Relaxed structures from a DFT study of AlCl3 adsorbed on hydroxylated β-Ga2O3(010), with 5.8 terminal OH and 5.8 bridging OH per nm²

They can include metastable forms and reference structures, such as a clean host or a free molecule. Learned potentials proposed many of the starting structures, and made any amorphous part.

A slab (AlCl3Ga48H32O88), relaxed in r2SCAN+rVV10 with the first 64 atoms held:
172
Lattice="11.595 0 0 -2.9132 11.8541 0 0 0 33" pbc="T T F"
H 0.086 2.013 5
H 5.877 2.017 5.003
H 3.481 5.823 5.08
H 9.279 5.826 5.08
H 0.776 6.104 5.14
H 6.575 6.106 5.142
H 3.143 9.469 5.338
H 8.938 9.467 5.337
O 2.661 6.245 5.365
O 8.458 6.245 5.366
O -0.102 5.953 5.536
O 5.697 5.956 5.538
O 2.764 10.25 5.752
O 8.56 10.249 5.751
O -0.211 1.915 5.909
O 5.583 1.913 5.912
H -0.789 7.461 6.334
H 5.008 7.463 6.335
H 4.661 0.448 6.402
H 10.461 0.448 6.402
H -1.98 11.414 6.382
H 3.818 11.414 6.382
H 4.384 3.201 6.571
H 10.173 3.206 6.567
Ga 0.117 4.928 7.009
Ga 5.914 4.929 7.009
Ga 2.827 6.977 6.999
Ga 8.624 6.977 7
O 1.466 0.061 7.066
O 7.263 0.061 7.067
O -1.32 7.886 7.054
O 4.476 7.888 7.054
O 1.3 11.826 7.138
O 7.098 11.827 7.137
O 1.547 3.789 7.156
O 7.344 3.789 7.156
O 4.306 3.982 7.152
O 10.102 3.982 7.155
O 1.374 8.075 7.207
O 7.172 8.075 7.207
Ga 1.709 9.922 7.244
Ga 7.506 9.922 7.244
Ga 1.116 1.959 7.26
Ga 6.912 1.959 7.261
Ga 2.921 4.041 8.534
Ga 8.717 4.042 8.535
Ga 4.236 1.048 8.644
Ga 10.034 1.049 8.644
O 2.686 2.036 8.598
O 8.483 2.036 8.598
O 0.06 5.902 8.586
O 5.857 5.903 8.587
O 2.857 5.961 8.554
O 8.654 5.961 8.554
Ga -0.029 7.827 8.558
Ga 5.768 7.827 8.558
O 0.17 9.835 8.603
O 5.967 9.835 8.604
Ga -1.381 10.825 8.586
Ga 4.416 10.825 8.587
O 2.834 9.941 8.747
O 8.632 9.941 8.747
O 0.025 1.931 8.768
O 5.823 1.93 8.769
O 4.149 3.971 10.044
O -1.286 7.871 10.04
O 4.505 7.877 10.039
O 1.538 3.845 10.132
O 7.342 3.847 10.149
O 9.94 3.978 10.069
Ga -0.039 4.839 10.076
Ga 5.76 4.834 10.067
Ga 2.901 6.994 10.078
Ga 8.698 6.999 10.074
O 1.335 8.007 10.139
O 7.127 8.011 10.13
O 4.394 11.835 10.143
O 4.285 0.056 10.192
O 10.065 0.053 10.188
Ga 1.325 1.867 10.223
Ga 7.121 1.886 10.219
Ga 1.545 9.995 10.211
Ga 7.343 9.993 10.2
O -1.4 11.815 10.155
Ga 2.978 4.03 11.558
Ga 8.794 4.056 11.611
O 0.029 5.875 11.595
O 2.81 5.943 11.591
O 5.839 5.887 11.571
O 8.608 5.97 11.602
Ga -0.105 7.808 11.562
Ga 5.675 7.812 11.56
O 0.109 9.813 11.63
O 5.883 9.811 11.629
Ga 4.346 1.072 11.735
Ga 10.153 1.061 11.734
O 0.165 1.927 11.747
O 2.766 2.053 11.656
O 8.571 2.059 11.693
O 8.507 9.946 11.716
O 2.715 9.952 11.739
Ga -1.47 10.805 11.709
Ga 4.322 10.821 11.68
O 5.96 1.944 11.757
O 4.286 3.971 12.996
O -1.383 7.899 12.991
O 4.368 7.854 13
O 10.012 3.992 13.1
Ga 0.026 4.858 13.123
Ga 5.869 4.873 13.087
Ga 2.799 6.938 13.139
Ga 8.618 7.03 13.111
O 1.272 7.958 13.14
O 7.026 7.96 13.109
O 7.255 0.003 13.227
O 10.038 0.023 13.249
Ga 7.23 1.916 13.227
O 1.61 3.887 13.189
O 7.422 3.876 13.222
Ga 7.251 9.948 13.199
Ga 1.455 9.959 13.22
O 4.313 0.046 13.264
Ga 1.397 1.877 13.278
O -1.44 11.815 13.264
Ga 3.167 3.977 14.501
Ga -0.275 7.866 14.519
Ga 5.482 7.851 14.509
O 2.815 2.121 14.616
O 0.14 5.987 14.585
O 5.917 5.988 14.558
O 8.754 6.028 14.642
O 0.071 9.71 14.55
O 5.825 9.691 14.565
O 8.568 9.786 14.639
O 0.014 1.985 14.657
Ga 8.937 4.097 14.7
O 2.873 5.869 14.668
Ga 4.387 10.784 14.717
Ga 4.237 0.991 14.846
Ga 10.091 0.963 14.843
O 8.544 2.054 14.81
O 2.757 9.911 14.773
Ga -1.414 10.759 14.803
O 5.944 1.956 14.896
H -0.185 2.838 15.144
H 5.55 2.854 15.187
H -0.27 5.5 15.342
H 5.595 5.503 15.346
H 3.414 6.366 15.354
H 9.229 6.546 15.358
H 8.033 10.188 15.377
H 2.205 10.36 15.473
O 4.549 3.974 15.761
O 10.503 4.041 15.78
O 4.431 7.5 15.994
O -1.27 7.572 16.047
O 7.281 11.515 16.123
O 1.361 11.663 16.216
O 4.638 11.825 16.23
Al 7.444 1.837 16.443
H 4.01 8.248 16.424
O -1.544 11.458 16.445
Cl 7.439 4.179 16.498
H -1.56 8.348 16.535
H 5.543 11.582 16.557
H 4.435 3.688 16.675
H 10.289 3.778 16.688
H -0.648 11.597 16.782
H 7.931 11.783 16.791
H 4.728 0.236 16.969
Cl 9.197 1.894 17.842
Cl 5.78 1.81 17.947

A slab (AlCl3Ga48H32O88), relaxed in r2SCAN+rVV10 with the first 64 atoms held:
172
Lattice="11.595 0 0 -2.9132 11.8541 0 0 0 33" pbc="T T F"
H 0.086 2.013 5
H 5.877 2.017 5.003
H 3.481 5.823 5.08
H 9.279 5.826 5.08
H 0.776 6.104 5.14
H 6.575 6.106 5.142
H 3.143 9.469 5.338
H 8.938 9.467 5.337
O 2.661 6.245 5.365
O 8.458 6.245 5.366
O -0.102 5.953 5.536
O 5.697 5.956 5.538
O 2.764 10.25 5.752
O 8.56 10.249 5.751
O -0.211 1.915 5.909
O 5.583 1.913 5.912
H -0.789 7.461 6.334
H 5.008 7.463 6.335
H 4.661 0.448 6.402
H 10.461 0.448 6.402
H -1.98 11.414 6.382
H 3.818 11.414 6.382
H 4.384 3.201 6.571
H 10.173 3.206 6.567
Ga 0.117 4.928 7.009
Ga 5.914 4.929 7.009
Ga 2.827 6.977 6.999
Ga 8.624 6.977 7
O 1.466 0.061 7.066
O 7.263 0.061 7.067
O -1.32 7.886 7.054
O 4.476 7.888 7.054
O 1.3 11.826 7.138
O 7.098 11.827 7.137
O 1.547 3.789 7.156
O 7.344 3.789 7.156
O 4.306 3.982 7.152
O 10.102 3.982 7.155
O 1.374 8.075 7.207
O 7.172 8.075 7.207
Ga 1.709 9.922 7.244
Ga 7.506 9.922 7.244
Ga 1.116 1.959 7.26
Ga 6.912 1.959 7.261
Ga 2.921 4.041 8.534
Ga 8.717 4.042 8.535
Ga 4.236 1.048 8.644
Ga 10.034 1.049 8.644
O 2.686 2.036 8.598
O 8.483 2.036 8.598
O 0.06 5.902 8.586
O 5.857 5.903 8.587
O 2.857 5.961 8.554
O 8.654 5.961 8.554
Ga -0.029 7.827 8.558
Ga 5.768 7.827 8.558
O 0.17 9.835 8.603
O 5.967 9.835 8.604
Ga -1.381 10.825 8.586
Ga 4.416 10.825 8.587
O 2.834 9.941 8.747
O 8.632 9.941 8.747
O 0.025 1.931 8.768
O 5.823 1.93 8.769
O 4.151 3.973 10.044
O -1.287 7.869 10.041
O 4.507 7.876 10.04
O 1.54 3.846 10.131
O 9.937 3.976 10.071
Ga -0.041 4.835 10.073
Ga 5.761 4.836 10.07
Ga 2.902 6.995 10.076
Ga 8.697 6.996 10.076
O 1.333 8.004 10.134
O 7.13 8.012 10.135
O 4.396 11.834 10.145
O 4.282 0.056 10.191
O 10.066 0.054 10.19
Ga 1.326 1.869 10.223
Ga 7.12 1.884 10.22
O 7.341 3.846 10.153
Ga 1.544 9.995 10.205
Ga 7.344 9.994 10.205
O -1.401 11.817 10.152
Ga 2.98 4.034 11.558
Ga 8.79 4.05 11.614
O 0.02 5.864 11.596
O 2.811 5.947 11.591
O 5.847 5.891 11.574
O 8.608 5.966 11.606
Ga -0.103 7.8 11.56
Ga 5.676 7.816 11.564
O 0.109 9.812 11.624
O 5.886 9.814 11.635
Ga 4.343 1.068 11.737
Ga 10.153 1.065 11.736
O 0.165 1.932 11.746
O 2.766 2.055 11.658
O 8.566 2.056 11.7
O 2.718 9.947 11.724
O 8.507 9.948 11.725
Ga -1.469 10.803 11.701
Ga 4.323 10.821 11.684
O 5.957 1.943 11.754
O 4.283 3.983 12.995
O -1.386 7.901 12.988
O 4.378 7.857 13.005
O 10.006 3.974 13.11
Ga 0.02 4.844 13.12
Ga 5.87 4.878 13.092
Ga 2.805 6.947 13.137
Ga 8.617 7.034 13.109
O 1.263 7.944 13.119
O 7.031 7.976 13.124
Ga 7.204 1.911 13.237
O 1.612 3.886 13.191
O 7.424 3.873 13.233
Ga 1.458 9.953 13.2
Ga 7.251 9.96 13.213
O 4.35 11.85 13.235
O 4.321 0.043 13.264
O 10.05 0.029 13.253
Ga 1.402 1.879 13.275
O -1.433 11.816 13.253
Ga 3.165 3.984 14.505
Ga -0.269 7.853 14.508
Ga 5.488 7.861 14.519
O 0.078 9.694 14.54
O 0.015 1.975 14.648
O 2.817 2.124 14.627
O 0.136 5.972 14.582
O 5.927 5.994 14.559
O 8.764 6.032 14.638
O 5.832 9.709 14.591
Ga 8.922 4.1 14.703
O 2.868 5.882 14.667
O 2.777 9.828 14.709
O 8.575 9.809 14.668
Ga 4.381 10.782 14.733
Ga 10.07 0.965 14.849
O 5.889 2.018 14.848
O 8.493 2.002 14.85
Ga -1.394 10.757 14.781
Ga 4.232 0.988 14.86
H -0.175 2.823 15.142
H 5.495 2.92 15.128
H -0.274 5.493 15.341
H 5.582 5.511 15.341
H 3.411 6.367 15.357
H 9.235 6.548 15.357
H 8.053 10.186 15.424
H 2.196 10.254 15.399
O 4.546 4.031 15.758
O 10.488 4.009 15.785
O 4.458 7.496 16.011
O -1.252 7.565 16.047
O 7.433 11.583 16.137
O 7.117 0.003 16.239
O 1.531 11.608 16.171
O -1.168 11.478 16.409
Al 7.357 1.855 16.45
Cl 7.474 4.196 16.507
H 4.069 8.241 16.474
H -1.518 8.339 16.55
H 3.302 11.708 16.611
H 0.946 0.067 16.715
H 4.487 3.659 16.651
H 10.267 3.789 16.7
H 0.688 11.517 16.654
H 9.942 0.014 16.972
Cl 9.075 1.764 17.89
Cl 5.681 1.995 17.924

A slab (AlCl3Ga48H32O88), relaxed in r2SCAN+rVV10 with the first 64 atoms held:
172
Lattice="11.595 0 0 -2.9132 11.8541 0 0 0 33" pbc="T T F"
H 0.086 2.013 5
H 5.877 2.017 5.003
H 3.481 5.823 5.08
H 9.279 5.826 5.08
H 0.776 6.104 5.14
H 6.575 6.106 5.142
H 3.143 9.469 5.338
H 8.938 9.467 5.337
O 2.661 6.245 5.365
O 8.458 6.245 5.366
O -0.102 5.953 5.536
O 5.697 5.956 5.538
O 2.764 10.25 5.752
O 8.56 10.249 5.751
O -0.211 1.915 5.909
O 5.583 1.913 5.912
H -0.789 7.461 6.334
H 5.008 7.463 6.335
H 4.661 0.448 6.402
H 10.461 0.448 6.402
H -1.98 11.414 6.382
H 3.818 11.414 6.382
H 4.384 3.201 6.571
H 10.173 3.206 6.567
Ga 0.117 4.928 7.009
Ga 5.914 4.929 7.009
Ga 2.827 6.977 6.999
Ga 8.624 6.977 7
O 1.466 0.061 7.066
O 7.263 0.061 7.067
O -1.32 7.886 7.054
O 4.476 7.888 7.054
O 1.3 11.826 7.138
O 7.098 11.827 7.137
O 1.547 3.789 7.156
O 7.344 3.789 7.156
O 4.306 3.982 7.152
O 10.102 3.982 7.155
O 1.374 8.075 7.207
O 7.172 8.075 7.207
Ga 1.709 9.922 7.244
Ga 7.506 9.922 7.244
Ga 1.116 1.959 7.26
Ga 6.912 1.959 7.261
Ga 2.921 4.041 8.534
Ga 8.717 4.042 8.535
Ga 4.236 1.048 8.644
Ga 10.034 1.049 8.644
O 2.686 2.036 8.598
O 8.483 2.036 8.598
O 0.06 5.902 8.586
O 5.857 5.903 8.587
O 2.857 5.961 8.554
O 8.654 5.961 8.554
Ga -0.029 7.827 8.558
Ga 5.768 7.827 8.558
O 0.17 9.835 8.603
O 5.967 9.835 8.604
Ga -1.381 10.825 8.586
Ga 4.416 10.825 8.587
O 2.834 9.941 8.747
O 8.632 9.941 8.747
O 0.025 1.931 8.768
O 5.823 1.93 8.769
O 4.151 3.975 10.046
O -1.292 7.875 10.047
O 4.506 7.884 10.035
O 1.54 3.848 10.132
O 7.338 3.853 10.141
O 9.945 3.993 10.057
Ga 5.76 4.841 10.078
Ga -0.034 4.851 10.087
Ga 2.9 7.01 10.063
Ga 8.692 7.001 10.074
O 1.326 8.009 10.145
O 7.126 8.016 10.132
O 4.274 0.04 10.182
O 10.07 0.051 10.186
Ga 1.33 1.873 10.213
Ga 7.127 1.876 10.226
Ga 1.55 9.984 10.21
Ga 7.341 9.994 10.203
O -1.398 11.816 10.15
O 4.392 11.819 10.159
O 2.783 2.046 11.65
Ga 2.985 4.041 11.563
Ga 8.78 4.059 11.58
O 0.047 5.894 11.609
O 5.845 5.902 11.581
O 2.809 5.957 11.569
O 8.615 5.978 11.604
Ga -0.134 7.806 11.579
Ga 5.675 7.816 11.557
O 5.882 9.812 11.643
Ga 4.362 1.057 11.717
Ga 10.143 1.076 11.722
O 0.171 1.921 11.737
O 8.568 2.072 11.66
O 0.099 9.788 11.659
O 2.712 9.931 11.73
O 8.506 9.938 11.728
Ga -1.473 10.797 11.688
Ga 4.312 10.823 11.72
O 5.971 1.922 11.756
O 4.29 4.02 12.997
O 10.06 4.005 13.021
O 4.365 7.844 12.996
O -1.403 7.884 13.043
O 1.645 3.901 13.148
Ga 0.067 4.858 13.137
Ga 5.868 4.924 13.128
Ga 2.791 6.934 13.111
Ga 8.6 6.999 13.14
O 7.023 7.957 13.13
O 4.311 0 13.235
O 10.081 0.044 13.244
Ga 1.42 1.892 13.229
O 7.407 3.912 13.211
O 1.252 7.949 13.207
Ga 1.47 9.933 13.231
Ga 7.226 9.968 13.198
O -1.402 11.808 13.24
Ga 7.224 1.913 13.271
O 4.367 11.845 13.269
Ga 3.203 3.98 14.526
Ga 5.463 7.888 14.503
O 0.062 2.028 14.629
O 2.813 2.136 14.593
O 8.614 2.162 14.63
Ga 8.998 4.013 14.572
O 0.057 5.927 14.645
O 2.807 5.864 14.641
O 8.613 5.926 14.65
O 5.853 6.019 14.648
Ga -0.301 7.828 14.571
O 5.868 9.712 14.59
O 5.858 1.92 14.728
O 0.072 9.711 14.653
O 8.536 9.846 14.681
O 2.818 9.917 14.671
Ga -1.436 10.754 14.748
Ga 4.251 1.018 14.757
Ga 10.061 1.056 14.801
Ga 4.44 10.853 14.834
H 5.707 2.761 15.22
H 2.952 9.097 15.194
H -0.424 5.451 15.381
H 5.4 5.485 15.359
H 3.258 6.371 15.36
H 9.073 6.386 15.396
H 7.996 10.203 15.42
H 0.495 2.173 15.506
O 4.57 4.113 15.792
O 4.117 7.824 15.834
H 0.868 10.85 15.919
O 10.076 4.323 16.026
O -1.366 7.59 16.041
O 0.981 11.78 16.201
O 10.315 0.001 16.25
O -1.542 11.633 16.358
O 4.68 11.596 16.445
H 10.352 3.608 16.607
H -2.484 11.779 16.612
H 6.918 0.37 16.725
H 4.41 3.675 16.652
H 4.365 7.999 16.747
H -1.428 8.285 16.701
H 6.546 11.733 16.702
Cl 1.246 2.449 17.448
Al 2.667 0.67 17.452
Cl 4.417 2.018 17.974
Cl -0.401 11.223 19.125

A slab (AlCl3Ga48H32O88), relaxed in r2SCAN+rVV10 with the first 64 atoms held:
172
Lattice="11.595 0 0 -2.9132 11.8541 0 0 0 33" pbc="T T F"
H 0.086 2.013 5
H 5.877 2.017 5.003
H 3.481 5.823 5.08
H 9.279 5.826 5.08
H 0.776 6.104 5.14
H 6.575 6.106 5.142
H 3.143 9.469 5.338
H 8.938 9.467 5.337
O 2.661 6.245 5.365
O 8.458 6.245 5.366
O -0.102 5.953 5.536
O 5.697 5.956 5.538
O 2.764 10.25 5.752
O 8.56 10.249 5.751
O -0.211 1.915 5.909
O 5.583 1.913 5.912
H -0.789 7.461 6.334
H 5.008 7.463 6.335
H 4.661 0.448 6.402
H 10.461 0.448 6.402
H -1.98 11.414 6.382
H 3.818 11.414 6.382
H 4.384 3.201 6.571
H 10.173 3.206 6.567
Ga 0.117 4.928 7.009
Ga 5.914 4.929 7.009
Ga 2.827 6.977 6.999
Ga 8.624 6.977 7
O 1.466 0.061 7.066
O 7.263 0.061 7.067
O -1.32 7.886 7.054
O 4.476 7.888 7.054
O 1.3 11.826 7.138
O 7.098 11.827 7.137
O 1.547 3.789 7.156
O 7.344 3.789 7.156
O 4.306 3.982 7.152
O 10.102 3.982 7.155
O 1.374 8.075 7.207
O 7.172 8.075 7.207
Ga 1.709 9.922 7.244
Ga 7.506 9.922 7.244
Ga 1.116 1.959 7.26
Ga 6.912 1.959 7.261
Ga 2.921 4.041 8.534
Ga 8.717 4.042 8.535
Ga 4.236 1.048 8.644
Ga 10.034 1.049 8.644
O 2.686 2.036 8.598
O 8.483 2.036 8.598
O 0.06 5.902 8.586
O 5.857 5.903 8.587
O 2.857 5.961 8.554
O 8.654 5.961 8.554
Ga -0.029 7.827 8.558
Ga 5.768 7.827 8.558
O 0.17 9.835 8.603
O 5.967 9.835 8.604
Ga -1.381 10.825 8.586
Ga 4.416 10.825 8.587
O 2.834 9.941 8.747
O 8.632 9.941 8.747
O 0.025 1.931 8.768
O 5.823 1.93 8.769
O 9.949 3.974 10.047
O -1.283 7.884 10.044
O 1.546 3.846 10.137
O 7.338 3.857 10.127
O 4.152 3.986 10.052
Ga -0.033 4.835 10.067
Ga 5.761 4.857 10.09
Ga 2.908 7.005 10.071
Ga 8.701 7.011 10.07
O 4.52 7.873 10.066
O 1.334 8.012 10.137
O 7.13 8.008 10.147
O 4.395 11.823 10.146
O 4.273 0.045 10.19
O 10.069 0.04 10.176
Ga 1.336 1.871 10.217
Ga 7.121 1.879 10.205
Ga 1.546 9.988 10.21
Ga 7.342 9.977 10.209
O -1.402 11.815 10.155
O 8.565 2.064 11.639
Ga 2.991 4.048 11.573
Ga 8.775 4.061 11.556
O 0.051 5.892 11.57
O 5.857 5.888 11.613
O 2.831 5.969 11.592
O 8.633 5.972 11.592
Ga -0.109 7.809 11.571
Ga 5.678 7.807 11.628
O 5.893 9.803 11.641
Ga 4.346 1.048 11.739
Ga 10.149 1.08 11.69
O 0.171 1.924 11.742
O 5.945 1.942 11.721
O 2.776 2.048 11.659
O 0.096 9.806 11.655
O 2.704 9.945 11.735
O 8.503 9.944 11.739
Ga -1.48 10.805 11.705
Ga 4.321 10.8 11.681
O 4.261 3.988 13.025
O 10.086 3.968 12.999
O -1.391 7.845 13.025
O 7.434 3.927 13.148
Ga 0.07 4.881 13.088
Ga 2.868 6.995 13.12
Ga 8.613 6.97 13.137
O 4.476 7.836 13.117
O 7.263 0.005 13.209
O 10.082 0.042 13.216
Ga 1.426 1.894 13.245
Ga 7.198 1.926 13.19
O 1.611 3.878 13.174
Ga 5.843 4.887 13.152
O 1.267 7.94 13.153
O 7.075 7.966 13.194
Ga 1.44 9.942 13.24
Ga 7.239 9.961 13.22
O 4.299 0.035 13.295
O -1.438 11.828 13.251
Ga 8.982 3.996 14.506
Ga -0.278 7.838 14.538
O 5.843 2.09 14.612
O 8.549 2.144 14.604
O 2.785 2.152 14.631
Ga 3.169 4.009 14.553
O 0.077 5.936 14.602
O 2.784 5.89 14.609
O 0.066 9.684 14.601
O 2.783 9.839 14.639
O 5.849 9.799 14.554
Ga 10.011 1.068 14.708
O 0.058 1.909 14.746
O 5.797 5.9 14.69
O 8.646 5.869 14.652
O 8.567 10 14.719
Ga 4.354 10.781 14.691
Ga 4.252 1.083 14.819
Ga 5.627 7.869 14.751
Ga -1.344 10.822 14.804
H -0.113 2.749 15.236
H 2.982 9.016 15.161
H -0.372 5.476 15.345
H 3.233 6.39 15.336
H 5.358 5.402 15.423
H 9.067 6.372 15.398
H 8.316 9.317 15.383
H 6.312 2.19 15.453
O 10.319 3.973 15.838
O 4.027 7.865 15.818
O -1.323 7.518 16.019
O 4.176 4.268 16.078
O 9.766 0.152 16.338
H 1.463 0.726 16.328
H 7.24 11.114 16.318
O 4.136 11.649 16.331
O -1.053 11.702 16.347
O 4.625 0.413 16.462
H 3.128 11.805 16.508
Cl 7.105 8.001 16.557
H 4.301 3.526 16.674
H 9.989 3.826 16.732
H -1.511 8.208 16.659
H 4.241 7.933 16.755
H 0.921 11.818 16.804
Al 8.324 0.355 17.425
Cl 8.002 2.429 17.81
Cl 5.673 10.983 19.098

A slab (AlCl3Ga48H32O88), relaxed in r2SCAN+rVV10 with the first 64 atoms held:
172
Lattice="11.595 0 0 -2.9132 11.8541 0 0 0 33" pbc="T T F"
H 0.086 2.013 5
H 5.877 2.017 5.003
H 3.481 5.823 5.08
H 9.279 5.826 5.08
H 0.776 6.104 5.14
H 6.575 6.106 5.142
H 3.143 9.469 5.338
H 8.938 9.467 5.337
O 2.661 6.245 5.365
O 8.458 6.245 5.366
O -0.102 5.953 5.536
O 5.697 5.956 5.538
O 2.764 10.25 5.752
O 8.56 10.249 5.751
O -0.211 1.915 5.909
O 5.583 1.913 5.912
H -0.789 7.461 6.334
H 5.008 7.463 6.335
H 4.661 0.448 6.402
H 10.461 0.448 6.402
H -1.98 11.414 6.382
H 3.818 11.414 6.382
H 4.384 3.201 6.571
H 10.173 3.206 6.567
Ga 0.117 4.928 7.009
Ga 5.914 4.929 7.009
Ga 2.827 6.977 6.999
Ga 8.624 6.977 7
O 1.466 0.061 7.066
O 7.263 0.061 7.067
O -1.32 7.886 7.054
O 4.476 7.888 7.054
O 1.3 11.826 7.138
O 7.098 11.827 7.137
O 1.547 3.789 7.156
O 7.344 3.789 7.156
O 4.306 3.982 7.152
O 10.102 3.982 7.155
O 1.374 8.075 7.207
O 7.172 8.075 7.207
Ga 1.709 9.922 7.244
Ga 7.506 9.922 7.244
Ga 1.116 1.959 7.26
Ga 6.912 1.959 7.261
Ga 2.921 4.041 8.534
Ga 8.717 4.042 8.535
Ga 4.236 1.048 8.644
Ga 10.034 1.049 8.644
O 2.686 2.036 8.598
O 8.483 2.036 8.598
O 0.06 5.902 8.586
O 5.857 5.903 8.587
O 2.857 5.961 8.554
O 8.654 5.961 8.554
Ga -0.029 7.827 8.558
Ga 5.768 7.827 8.558
O 0.17 9.835 8.603
O 5.967 9.835 8.604
Ga -1.381 10.825 8.586
Ga 4.416 10.825 8.587
O 2.834 9.941 8.747
O 8.632 9.941 8.747
O 0.025 1.931 8.768
O 5.823 1.93 8.769
O -1.289 7.885 10.033
O 1.542 3.863 10.128
O 7.336 3.856 10.13
O 4.148 4.005 10.059
O 9.95 3.983 10.051
Ga -0.036 4.852 10.087
Ga 5.765 4.865 10.099
Ga 2.906 7.004 10.073
Ga 8.694 7.017 10.054
O 4.517 7.88 10.076
O 1.332 8.01 10.135
O 4.276 0.043 10.183
O 10.064 0.028 10.175
Ga 1.33 1.876 10.213
Ga 7.125 1.877 10.211
O 7.12 8.012 10.15
Ga 1.548 9.99 10.211
Ga 7.341 9.974 10.202
O -1.41 11.813 10.153
O 4.394 11.815 10.15
O 2.762 2.061 11.624
O 8.577 2.053 11.636
Ga 8.783 4.046 11.566
Ga 2.972 4.069 11.571
O 0.057 5.903 11.602
O 5.843 5.901 11.63
O 2.849 6.005 11.617
O 8.611 5.965 11.559
Ga -0.115 7.815 11.555
Ga 5.652 7.813 11.642
O 0.096 9.801 11.64
Ga 10.143 1.049 11.705
Ga 4.34 1.076 11.716
O 0.153 1.919 11.73
O 5.962 1.924 11.727
O 5.878 9.8 11.676
O 2.707 9.918 11.748
O 8.496 9.924 11.736
Ga -1.483 10.791 11.694
Ga 4.303 10.81 11.697
O 4.267 3.968 13.014
O 10.081 4.01 13.023
O -1.424 7.872 12.979
O 1.603 3.886 13.126
O 7.425 3.897 13.133
Ga 0.072 4.901 13.146
Ga 5.85 4.858 13.149
Ga 8.582 6.982 13.073
O 10.116 0.016 13.24
O 4.264 0.058 13.237
Ga 1.415 1.887 13.209
Ga 7.209 1.896 13.217
Ga 2.839 7.03 13.153
O 4.453 7.881 13.188
O 1.243 7.976 13.182
O 7.037 7.99 13.198
Ga 1.43 9.995 13.235
Ga 7.212 9.962 13.195
O -1.452 11.806 13.232
O 4.409 11.821 13.228
Ga 3.143 3.971 14.513
Ga 8.951 4.012 14.515
Ga -0.312 7.87 14.493
O 2.795 2.133 14.56
O 8.623 2.156 14.569
O 2.678 5.835 14.565
O 8.52 5.892 14.567
O 0.019 9.724 14.601
Ga 10.08 1.088 14.746
O 0.121 1.951 14.72
O 5.899 1.998 14.673
O 5.765 5.846 14.705
O -0.015 5.972 14.671
O 2.717 9.98 14.731
Ga 4.27 1.08 14.809
Ga 5.608 7.784 14.762
O 5.888 9.82 14.756
O 8.524 9.874 14.828
Ga -1.391 10.871 14.818
Ga 4.349 10.868 14.817
H 8.893 8.962 15.079
H 8.923 6.414 15.303
H 6.424 1.63 15.429
H 5.228 5.326 15.378
H -0.545 5.495 15.369
H 3.034 6.3 15.364
H 0.659 1.573 15.46
H 2.175 10.348 15.471
O -1.707 7.796 15.735
O 4.254 4.133 15.993
O 10.082 4.216 15.972
O 7.019 8.069 16.08
O 1.508 0.174 16.209
O 7.26 0.261 16.15
O 7.071 11.817 16.213
O 4.365 0.008 16.257
Cl 3.985 7.644 16.405
Al 7.102 9.916 16.367
H 9.125 0.18 16.638
H -1.679 8.233 16.602
H 0.567 11.825 16.651
H 9.686 4.225 16.846
H 3.83 4.415 16.808
H 6.906 7.553 16.884
H 3.946 11.747 16.948
H -1.852 11.587 16.955
Cl 8.869 9.785 17.828
Cl 5.596 10.028 17.997
